Relaxed structures from a DFT study of an O vacancy near the interface of orthorhombic Hf0.5Zr0.5O2(100) on amorphous SiO2

They can include metastable forms and reference structures, such as a clean host or a free molecule. Learned potentials proposed many of the starting structures, and made any amorphous part.

A periodic cell (Hf25O173Si37Zr25, charge +2), relaxed in HSE06:
260
Lattice="11.3069 0 0 0.0483 11.343 0 0 0 25.8547" pbc="T T T"
O 8.638 5.887 0.002
O 9.693 7.973 0.073
O 11.238 10.219 0.117
O 6.736 1.04 0.158
O 9.309 1.815 0.204
O 2.867 5.984 0.167
O 0.343 6.762 0.33
O 4.961 7.612 0.262
O 7.276 8.809 0.27
O 4.91 4.11 0.399
O 2.5 10.93 0.44
Zr 9.111 4.095 0.926
Hf 1.086 4.947 0.919
Zr 2.432 1.83 0.951
Hf 3.601 9.292 1.097
Zr 4.656 5.806 1.299
Zr 11.31 8.556 1.257
Zr 6.851 10.669 1.262
Hf 10.463 0.588 1.437
Hf 5.935 2.759 1.35
Hf 8.234 7.385 1.442
O 4.256 1.611 1.784
O 10.907 3.698 1.828
O 8.8 10.73 1.765
O 6.586 6.199 1.896
O 1.887 8.46 1.912
O 7.701 3.324 2.409
O 2.026 3.421 2.428
O 5.342 10.094 2.403
O 0.947 1.095 2.464
O 8.896 5.606 2.613
O 9.911 7.926 2.61
O 6.499 1.023 2.743
O 3.233 5.599 2.682
O 4.172 7.938 2.717
O 11.04 10.232 2.726
O 5.309 4.043 2.998
O 0.72 6.175 2.951
O 7.501 8.689 2.993
O 9.805 1.637 3.093
O 3.044 10.751 3.067
Zr 4.619 0.517 3.616
Zr 0.274 2.853 3.602
Zr 2.429 7.329 3.627
Zr 7.068 5.121 3.654
Zr 9.28 9.701 3.745
Hf 7.969 1.822 4.012
Hf 3.452 4.088 4.021
Hf 10.322 6.305 4.036
Hf 5.674 8.602 3.991
Hf 1.28 10.896 3.993
O 3.541 2.007 4.473
O 10.375 4.255 4.53
O 5.874 6.55 4.515
O 1.3 8.813 4.54
O 8.139 11.127 4.551
O 0.543 1.301 5.03
O 5.104 10.362 5.039
O 7.334 3.572 5.053
O 2.793 5.835 5.143
O 9.607 8.109 5.092
O 1.714 3.571 5.241
O 6.223 1.318 5.345
O 8.5 5.842 5.262
O 4.009 8.095 5.347
O 10.75 10.392 5.297
O 4.728 4.294 5.715
O 0.225 6.557 5.738
O 7.017 8.853 5.707
O 2.512 11.115 5.742
O 9.21 2.052 5.751
Zr 2.349 1.82 6.281
Zr 9.145 4.096 6.295
Zr 4.615 6.352 6.295
Zr 0.116 8.652 6.278
Zr 6.887 10.914 6.292
Hf 10.402 0.662 6.602
Hf 8.166 7.455 6.613
Hf 3.687 9.712 6.644
Hf 5.895 2.904 6.654
Hf 1.411 5.162 6.656
O 4.172 1.793 7.206
O 10.985 4.04 7.18
O 6.442 6.324 7.178
O 1.952 8.615 7.187
O 8.708 10.887 7.211
O 0.857 1.183 7.593
O 7.65 3.481 7.708
O 3.183 5.717 7.729
O 9.93 7.997 7.674
O 5.438 10.282 7.661
O 8.799 5.732 7.884
O 11.066 10.256 7.85
O 6.56 1.205 7.981
O 2.046 3.45 7.956
O 4.297 8.052 8.001
O 9.818 1.818 8.409
O 5.278 4.045 8.427
O 0.807 6.313 8.373
O 7.568 8.63 8.4
O 3.108 10.895 8.405
Zr 0.228 2.941 8.926
Zr 6.955 5.269 8.919
Zr 2.516 7.479 8.918
Zr 9.269 9.796 8.893
Zr 4.784 0.693 8.952
Hf 1.25 10.871 9.146
Hf 10.263 6.462 9.179
Hf 7.988 1.972 9.313
Hf 5.762 8.744 9.34
Hf 3.464 4.155 9.368
O 1.264 8.822 9.73
O 10.372 4.411 9.833
O 5.819 6.693 9.837
O 3.636 2.077 10.047
O 8.349 11.329 10.005
O 0.705 1.289 10.091
O 5.274 10.523 10.234
O 2.81 5.936 10.324
O 9.658 8.207 10.261
O 7.366 3.743 10.375
O 8.472 6.019 10.439
O 10.758 10.437 10.409
O 6.247 1.512 10.599
O 1.656 3.634 10.618
O 4.008 8.301 10.75
O 9.23 2.251 11.119
O 4.777 4.463 11.077
O 11.327 6.628 11.065
O 7.156 9.028 11.125
O 2.261 10.923 11.095
Zr 2.206 1.649 11.472
Zr 9.105 4.284 11.472
Zr 0.152 8.736 11.505
Zr 4.551 6.525 11.594
Hf 10.018 0.464 11.71
Zr 6.824 11.038 11.654
Hf 8.376 7.553 11.791
Hf 1.267 5.342 11.88
Hf 5.917 3.053 12.014
Hf 3.32 9.673 12.304
O 6.527 6.823 12.376
O 1.824 8.364 12.377
O 10.887 4.058 12.545
O 0.314 1.546 12.613
O 8.495 11.216 12.656
O 3.486 0.91 12.887
O 3.005 5.916 12.856
O 8.777 5.819 13.014
O 9.877 8.253 13.043
O 5.236 10.353 13.043
O 10.985 10.38 13.026
O 6.083 1.283 13.102
O 7.494 3.762 13.106
O 1.912 3.389 13.218
Si 0.316 2.931 13.416
O 4.537 3.44 13.512
O 4.598 7.626 13.523
Si 4.816 0.467 13.693
O 0.824 5.96 13.804
Si 6.079 7.215 13.925
Si 7.84 5.029 14.097
Si 10.389 9.375 14.169
O 2.754 9.982 14.205
Si 3.184 3.639 14.313
Si 2.293 6.269 14.363
O 6.493 5.793 14.638
O 7.045 8.309 14.618
O 11.108 2.722 14.885
O 0.351 9.047 15.117
O 2.941 4.99 15.159
O 9.158 9.65 15.206
O 4.71 0.599 15.323
O 2.809 2.404 15.322
O 2.46 7.57 15.304
Si 1.969 9.126 15.3
O 8.73 4.728 15.405
Si 8.109 8.578 15.838
O 0.888 0.641 16.223
Si 4.008 1.776 16.157
O 8.988 7.244 16.154
Si 11.197 1.916 16.271
O 4.923 3.046 16.479
O 9.672 1.502 16.628
Si 9.204 5.707 16.619
O 2.297 9.894 16.767
O 10.668 5.217 17.112
O 7.266 9.063 17.144
O 7.393 2.896 17.184
Si 1.905 11.337 17.332
O 0.535 2.899 17.363
O 3.311 1.105 17.605
Si 5.946 3.367 17.687
Si 8.68 2.114 17.765
O 8.367 5.457 17.95
Si 10.932 3.983 18.149
O 5.907 4.898 18.19
O 8.017 0.939 18.631
O 9.595 3.161 18.596
Si 6.876 8.843 18.727
O 1.27 0.189 18.793
O 5.353 2.356 18.813
Si 7.14 5.708 18.924
O 7.088 7.294 19.07
Si 3.998 1.638 19.245
O 5.329 9.035 19.215
O 0.426 4.384 19.448
O 7.809 9.849 19.595
O 1.245 6.864 19.711
O 10.112 11.195 19.665
O 0.576 9.346 19.842
Si 8.517 11.288 19.815
O 4.34 0.285 19.993
Si 0.344 10.916 19.953
O 3.127 2.565 20.224
O 7.355 5.069 20.374
Si 1.109 5.426 20.43
Si 1.469 8.223 20.546
O 3.022 8.661 20.497
Si 4.626 8.712 20.659
O 2.606 4.998 20.819
O 5.041 4.084 21.101
O 8.082 0.622 21.224
O 0.715 0.246 21.333
Si 3.491 3.774 21.328
O 5.182 7.376 21.38
Si 4.558 0.08 21.619
Si 6.519 4.468 21.618
O 5.006 9.881 21.72
O 0.21 5.535 21.76
O 7.286 3.114 22.034
O 0.867 8.039 22.04
O 5.707 1.034 22.214
O 3.164 0.413 22.302
Si 7.253 1.522 22.274
Si 1.597 0.551 22.636
O 6.376 5.572 22.795
O 3.261 3.547 22.913
Si 0.398 6.709 22.861
Si 5.457 6.908 22.917
O 1.293 2.034 23.195
O 7.957 1.322 23.721
O 4.083 6.632 23.692
O 10.352 6.804 23.721
O 6.217 8.069 23.78
O 1.291 10.804 23.771
O 1.602 6.365 23.85
Si 2.44 2.787 24.104
Si 2.839 6.965 24.705
O 3.283 1.714 24.946
Si 7.915 1.857 25.228
O 2.716 8.488 25.212
Si 10.179 6.444 25.304
Si 5.905 8.611 25.261
Si 1.185 11.044 25.342
O 1.846 3.565 25.45
O 10.674 4.794 25.516
O 7.46 3.366 25.61
O 5.243 10.048 25.619
O 0.614 1.177 25.809

A periodic cell (Hf25O173Si37Zr25, charge +1, net moment 1 μB), relaxed in HSE06:
260
Lattice="11.3069 0 0 0.0483 11.343 0 0 0 25.8547" pbc="T T T"
O 9.699 7.986 0.029
O 6.766 1.073 0.142
O 2.876 6.001 0.13
O 11.235 10.249 0.056
O 9.326 1.89 0.267
O 0.361 6.787 0.301
O 4.969 7.657 0.252
O 7.281 8.847 0.264
O 4.907 4.132 0.401
O 2.484 10.936 0.387
Zr 2.431 1.839 0.939
Hf 1.103 4.981 0.938
Zr 9.127 4.127 0.951
Hf 3.585 9.303 1.059
Zr 11.31 8.59 1.204
Zr 4.653 5.841 1.275
Zr 6.851 10.705 1.256
Hf 10.478 0.604 1.425
Hf 5.937 2.786 1.351
Hf 8.238 7.402 1.413
O 8.805 10.747 1.748
O 4.262 1.621 1.771
O 10.923 3.728 1.848
O 6.591 6.209 1.877
O 1.88 8.468 1.887
O 7.702 3.34 2.426
O 2.034 3.418 2.444
O 5.348 10.105 2.4
O 0.946 1.103 2.451
O 3.221 5.603 2.647
O 8.895 5.624 2.604
O 9.921 7.94 2.57
O 6.501 1.038 2.732
O 4.167 7.945 2.69
O 11.047 10.24 2.696
O 0.72 6.178 2.938
O 5.307 4.051 3
O 7.507 8.688 2.984
O 3.038 10.764 3.039
O 9.811 1.643 3.094
Zr 4.617 0.524 3.602
Zr 0.274 2.86 3.605
Zr 7.065 5.132 3.648
Zr 2.429 7.339 3.609
Zr 9.282 9.707 3.721
Hf 7.972 1.829 4.009
Hf 3.447 4.093 4.005
Hf 10.32 6.317 4.021
Hf 5.67 8.609 3.972
Hf 1.278 10.898 3.977
O 3.541 2.01 4.468
O 10.372 4.265 4.527
O 5.859 6.554 4.497
O 1.294 8.815 4.521
O 8.132 11.124 4.535
O 0.542 1.297 5.018
O 5.095 10.365 5.026
O 7.328 3.577 5.051
O 2.785 5.835 5.119
O 9.601 8.111 5.063
O 1.711 3.569 5.239
O 8.492 5.847 5.241
O 6.218 1.318 5.334
O 3.992 8.1 5.318
O 10.744 10.391 5.276
O 9.208 2.052 5.746
O 4.717 4.293 5.711
O 0.222 6.557 5.724
O 7 8.85 5.69
O 2.508 11.112 5.725
Zr 2.339 1.816 6.275
Zr 9.136 4.1 6.288
Zr 4.596 6.357 6.283
Zr 0.107 8.651 6.266
Zr 6.875 10.911 6.281
Hf 10.396 0.654 6.593
Hf 5.881 2.9 6.646
Hf 8.148 7.45 6.596
Hf 3.676 9.707 6.63
Hf 1.401 5.157 6.652
O 4.158 1.783 7.206
O 10.978 4.03 7.176
O 6.428 6.303 7.157
O 1.943 8.613 7.174
O 8.697 10.878 7.192
O 0.847 1.173 7.574
O 9.915 7.982 7.639
O 7.638 3.466 7.696
O 3.17 5.71 7.712
O 5.424 10.276 7.65
O 11.056 10.246 7.832
O 8.784 5.716 7.853
O 6.546 1.189 7.969
O 2.037 3.436 7.958
O 4.289 8.035 7.963
O 9.812 1.794 8.407
O 5.257 4.016 8.424
O 0.796 6.302 8.358
O 7.546 8.617 8.373
O 3.095 10.88 8.399
Zr 0.224 2.911 8.927
Zr 6.932 5.249 8.905
Zr 2.514 7.473 8.913
Zr 9.254 9.779 8.875
Zr 4.771 0.685 8.952
Hf 10.25 6.43 9.151
Hf 1.244 10.834 9.152
Hf 7.973 1.949 9.307
Hf 5.735 8.738 9.328
Hf 3.448 4.121 9.384
O 1.22 8.786 9.703
O 10.356 4.379 9.819
O 5.806 6.684 9.821
O 8.34 11.306 10.002
O 0.737 1.261 10.069
O 3.641 2.046 10.103
O 9.627 8.17 10.206
O 5.242 10.515 10.226
O 2.777 5.909 10.298
O 7.341 3.716 10.353
O 8.443 5.972 10.39
O 10.734 10.408 10.387
O 6.237 1.487 10.585
O 1.653 3.592 10.632
O 3.961 8.287 10.699
O 11.284 6.587 11.05
O 9.19 2.22 11.113
O 4.765 4.468 11.064
O 7.107 9.023 11.074
O 2.23 10.863 11.12
Zr 2.189 1.569 11.519
Zr 9.068 4.252 11.461
Zr 0.116 8.692 11.484
Zr 4.485 6.528 11.569
Hf 9.945 0.41 11.689
Hf 8.29 7.515 11.71
Zr 6.751 11.02 11.668
Hf 1.221 5.286 11.849
Hf 5.864 3.025 12.002
O 1.791 8.296 12.328
O 6.45 6.868 12.363
Hf 3.271 9.639 12.435
O 10.86 3.99 12.489
O 0.254 1.475 12.565
O 8.429 11.183 12.654
O 2.971 5.839 12.835
O 9.722 8.241 12.937
O 3.406 0.736 12.981
O 8.693 5.791 12.968
O 10.919 10.32 12.993
O 6.014 1.253 13.071
O 7.423 3.743 13.104
O 5.22 10.321 13.124
O 1.857 3.225 13.276
Si 0.238 2.85 13.393
O 4.434 3.307 13.449
O 4.509 7.668 13.471
Si 4.797 0.448 13.787
O 0.777 5.806 13.776
Si 5.987 7.242 13.912
Si 7.751 5.034 14.079
Si 10.253 9.31 14.091
Si 2.243 6.106 14.341
O 2.588 9.832 14.284
Si 3.141 3.471 14.362
O 6.379 5.788 14.572
O 6.917 8.309 14.677
O 10.905 2.649 14.807
O 0.177 8.704 14.909
O 2.911 4.859 15.141
O 9.06 9.659 15.139
O 2.386 7.39 15.282
Si 1.749 8.883 15.277
O 4.79 0.654 15.402
O 8.629 4.793 15.401
O 2.856 2.312 15.454
Si 8.04 8.597 15.839
O 0.479 0.42 16.026
O 8.952 7.277 16.109
Si 11.015 1.817 16.194
Si 4.099 1.803 16.352
O 5.021 3.148 16.469
O 9.489 1.548 16.637
Si 9.209 5.746 16.593
O 1.766 9.534 16.774
O 10.686 5.184 16.963
Si 1.654 11.133 17.059
O 0.473 2.806 17.217
O 7.444 3.122 17.227
O 7.253 9.112 17.162
Si 5.988 3.623 17.674
Si 8.644 2.247 17.825
O 3.732 1.421 17.888
Si 10.999 3.973 18.027
O 5.998 5.207 18.037
O 8.512 5.61 18.022
O 1.094 0.164 18.559
O 9.669 3.229 18.609
O 7.959 1.117 18.729
Si 6.876 8.95 18.757
Si 7.218 5.861 18.92
O 5.545 2.844 19.015
O 7.188 7.435 19.169
O 5.317 9.105 19.219
O 0.581 4.455 19.253
Si 4.289 1.897 19.353
O 7.773 9.996 19.598
O 1.272 6.951 19.671
O 10.076 11.3 19.732
Si 8.438 0.078 19.858
O 0.523 9.418 19.893
Si 0.334 11.003 19.862
O 4.786 0.595 20.14
O 7.361 5.117 20.332
Si 1.13 5.487 20.335
O 3.275 2.663 20.365
Si 1.459 8.301 20.537
O 3.007 8.774 20.513
Si 4.613 8.817 20.669
O 2.593 5.088 20.852
O 0.831 0.372 21.197
O 5.034 4.341 21.243
O 8.05 0.707 21.287
Si 3.512 3.909 21.41
O 5.163 7.469 21.379
Si 6.563 4.591 21.63
O 0.176 5.569 21.644
Si 4.684 0.204 21.713
O 5.023 9.971 21.731
O 0.875 8.048 22.032
O 7.26 3.204 22.069
O 3.223 0.493 22.278
Si 7.285 1.62 22.363
O 5.779 1.055 22.541
Si 1.646 0.632 22.55
O 6.516 5.736 22.786
Si 0.406 6.691 22.798
Si 5.489 6.992 22.896
O 3.263 3.679 22.997
O 1.325 2.098 23.162
O 4.13 6.651 23.685
O 10.375 6.766 23.691
O 1.291 10.888 23.692
O 8.113 1.458 23.75
O 1.623 6.342 23.785
O 6.209 8.175 23.765
Si 2.443 2.837 24.114
Si 2.845 6.964 24.651
O 3.278 1.743 24.944
O 2.715 8.487 25.172
Si 7.952 1.921 25.262
Si 10.197 6.449 25.28
Si 5.907 8.667 25.256
Si 1.178 11.085 25.271
O 1.843 3.576 25.485
O 10.69 4.807 25.536
O 7.461 3.415 25.648
O 5.242 10.098 25.629
O 0.609 1.205 25.787
O 8.654 5.902 25.845

A periodic cell (Hf25O173Si37Zr25), relaxed in HSE06:
260
Lattice="11.3069 0 0 0.0483 11.343 0 0 0 25.8547" pbc="T T T"
O 6.808 1.082 0.105
O 2.89 5.996 0.108
O 9.716 8 0.053
O 11.253 10.245 0.068
O 9.354 1.914 0.276
O 0.384 6.803 0.303
O 4.993 7.655 0.255
O 7.301 8.85 0.265
O 4.931 4.141 0.386
O 2.501 10.932 0.38
Zr 2.44 1.84 0.945
Hf 1.123 4.992 0.938
Zr 9.144 4.144 0.955
Hf 3.611 9.3 1.038
Zr 11.327 8.594 1.227
Zr 6.865 10.72 1.231
Hf 5.962 2.794 1.334
Zr 4.667 5.84 1.271
Hf 10.491 0.609 1.425
Hf 8.251 7.412 1.425
O 8.815 10.755 1.742
O 4.283 1.634 1.759
O 10.938 3.752 1.852
O 6.604 6.215 1.875
O 1.906 8.482 1.881
O 2.047 3.425 2.444
O 7.714 3.355 2.421
O 5.362 10.12 2.38
O 0.952 1.114 2.451
O 3.221 5.616 2.634
O 8.907 5.638 2.61
O 9.931 7.951 2.586
O 6.52 1.052 2.713
O 4.185 7.957 2.688
O 11.056 10.251 2.704
O 0.73 6.206 2.94
O 5.315 4.069 2.983
O 7.519 8.695 2.99
O 3.05 10.793 3.044
O 9.822 1.656 3.09
Zr 4.633 0.541 3.595
Zr 0.284 2.874 3.608
Zr 2.446 7.357 3.612
Zr 7.074 5.146 3.65
Zr 9.291 9.72 3.73
Hf 7.983 1.843 4.006
Hf 3.46 4.108 4.002
Hf 10.332 6.332 4.03
Hf 5.682 8.626 3.97
Hf 1.291 10.914 3.983
O 3.558 2.026 4.463
O 10.385 4.28 4.526
O 5.87 6.571 4.492
O 1.305 8.831 4.516
O 8.139 11.139 4.53
O 0.553 1.313 5.019
O 7.338 3.59 5.043
O 5.106 10.382 5.019
O 2.8 5.851 5.113
O 9.61 8.127 5.071
O 1.724 3.586 5.233
O 8.504 5.86 5.245
O 6.232 1.332 5.33
O 4.003 8.116 5.313
O 10.755 10.408 5.28
O 9.219 2.066 5.738
O 4.73 4.309 5.704
O 0.235 6.575 5.726
O 7.01 8.865 5.691
O 2.516 11.127 5.728
Zr 2.35 1.834 6.278
Zr 9.145 4.113 6.294
Zr 4.61 6.375 6.288
Zr 0.116 8.668 6.276
Zr 6.883 10.926 6.285
Hf 10.403 0.672 6.601
Hf 5.888 2.915 6.649
Hf 8.159 7.465 6.605
Hf 3.686 9.723 6.634
Hf 1.414 5.174 6.654
O 4.168 1.793 7.199
O 10.99 4.048 7.168
O 6.441 6.317 7.152
O 1.956 8.624 7.167
O 8.704 10.894 7.189
O 0.858 1.191 7.578
O 9.93 7.996 7.643
O 5.436 10.292 7.65
O 7.645 3.48 7.685
O 3.181 5.73 7.707
O 11.059 10.267 7.836
O 2.049 3.454 7.946
O 8.795 5.732 7.857
O 6.549 1.21 7.978
O 4.303 8.051 7.956
O 9.815 1.817 8.398
O 5.265 4.032 8.417
O 0.809 6.312 8.36
O 7.558 8.631 8.372
O 3.102 10.892 8.396
Zr 0.234 2.934 8.931
Zr 6.948 5.256 8.912
Zr 2.528 7.49 8.921
Zr 9.259 9.8 8.888
Zr 4.776 0.7 8.963
Hf 10.265 6.444 9.162
Hf 1.248 10.859 9.158
Hf 7.981 1.96 9.321
Hf 5.749 8.75 9.333
Hf 3.459 4.133 9.388
O 1.22 8.804 9.686
O 10.352 4.392 9.806
O 5.817 6.691 9.812
O 8.34 11.323 9.988
O 0.712 1.284 10.077
O 3.632 2.064 10.074
O 9.638 8.188 10.21
O 5.245 10.525 10.23
O 7.36 3.728 10.34
O 2.793 5.923 10.3
O 8.455 5.993 10.396
O 10.739 10.425 10.394
O 6.233 1.5 10.614
O 1.656 3.616 10.611
O 3.972 8.291 10.668
O 9.207 2.234 11.115
O 4.768 4.468 11.071
O 11.294 6.593 11.053
O 7.12 9.039 11.078
O 2.222 10.89 11.096
Zr 2.187 1.607 11.523
Zr 9.079 4.266 11.463
Zr 0.13 8.704 11.489
Zr 4.496 6.534 11.569
Hf 9.98 0.435 11.707
Hf 8.313 7.535 11.723
Zr 6.745 11.04 11.699
Hf 1.248 5.305 11.88
Hf 5.844 3.022 12.061
O 6.467 6.879 12.35
O 1.816 8.3 12.281
Hf 3.294 9.664 12.379
O 10.877 4.02 12.484
O 0.281 1.512 12.586
O 8.444 11.208 12.643
O 2.995 5.876 12.847
O 3.44 0.784 12.908
O 8.699 5.806 12.97
O 9.757 8.252 12.954
O 10.934 10.336 12.998
O 6.016 1.255 13.127
O 7.428 3.759 13.089
O 5.215 10.339 13.101
O 1.882 3.316 13.246
Si 0.276 2.899 13.41
O 4.529 7.699 13.443
O 4.457 3.348 13.498
Si 4.767 0.452 13.823
O 0.804 5.856 13.793
Si 5.999 7.268 13.897
Si 7.746 5.045 14.069
Si 10.288 9.327 14.113
O 2.591 9.871 14.19
Si 3.164 3.476 14.437
Si 2.274 6.147 14.364
O 6.382 5.813 14.56
O 6.927 8.337 14.657
O 10.899 2.715 14.804
O 0.222 8.757 14.94
O 9.076 9.661 15.145
O 2.935 4.901 15.164
O 2.426 7.458 15.272
Si 1.805 8.969 15.274
O 4.639 0.569 15.409
O 2.693 2.28 15.372
O 8.617 4.77 15.38
Si 8.038 8.611 15.84
O 0.426 0.442 15.998
O 8.927 7.274 16.098
Si 10.949 1.82 16.165
Si 3.635 1.435 16.495
O 9.396 1.558 16.527
O 4.636 2.927 16.625
Si 9.148 5.738 16.582
O 1.922 9.709 16.703
Si 1.744 0.002 16.95
O 10.614 5.198 17
O 7.223 2.954 17.105
O 7.249 9.124 17.16
O 0.351 2.793 17.251
Si 5.766 3.457 17.629
Si 8.492 2.186 17.715
O 5.853 5.075 17.947
O 8.362 5.555 17.946
Si 10.844 3.946 18.038
O 3.88 1.136 18.143
O 1.142 0.213 18.488
O 9.469 3.216 18.515
O 7.96 1.004 18.667
Si 7.048 5.766 18.823
Si 6.873 8.923 18.758
O 5.569 2.825 19.112
O 7.018 7.354 19.053
O 0.356 4.421 19.317
O 5.347 9.176 19.292
Si 4.405 1.787 19.499
O 7.867 9.895 19.598
O 1.237 6.898 19.671
O 10.132 11.3 19.743
Si 8.482 0.023 19.83
O 0.596 9.416 19.791
Si 0.412 11.011 19.776
O 7.257 5.071 20.26
Si 1.031 5.439 20.338
O 5.032 0.606 20.385
O 3.325 2.535 20.479
Si 1.459 8.276 20.489
O 3.027 8.683 20.513
Si 4.625 8.79 20.708
O 2.477 4.946 20.801
O 0.943 0.312 21.152
O 8.054 0.662 21.259
O 4.942 4.41 21.257
Si 3.461 3.857 21.419
O 5.21 7.432 21.376
Si 6.499 4.544 21.577
O 0.13 5.584 21.678
Si 4.764 0.132 21.897
O 4.972 9.88 21.855
O 7.135 3.118 22.001
O 0.837 8.075 21.984
O 3.284 0.471 22.389
Si 7.313 1.557 22.37
Si 1.688 0.595 22.538
O 5.898 0.874 22.785
O 6.541 5.672 22.762
Si 0.398 6.734 22.788
Si 5.53 6.94 22.887
O 3.229 3.698 23.024
O 1.335 2.059 23.152
O 8.231 1.533 23.721
O 4.164 6.632 23.683
O 10.386 6.817 23.709
O 1.286 10.867 23.689
O 1.638 6.393 23.753
O 6.265 8.108 23.776
Si 2.426 2.823 24.117
Si 2.872 6.963 24.63
O 3.281 1.751 24.957
Si 7.998 1.944 25.239
O 2.757 8.486 25.159
Si 5.937 8.648 25.244
Si 10.214 6.47 25.289
Si 1.191 11.079 25.267
O 1.826 3.567 25.491
O 10.705 4.828 25.536
O 7.487 3.43 25.642
O 5.269 10.085 25.598
O 0.621 1.197 25.786
O 8.67 5.919 25.85
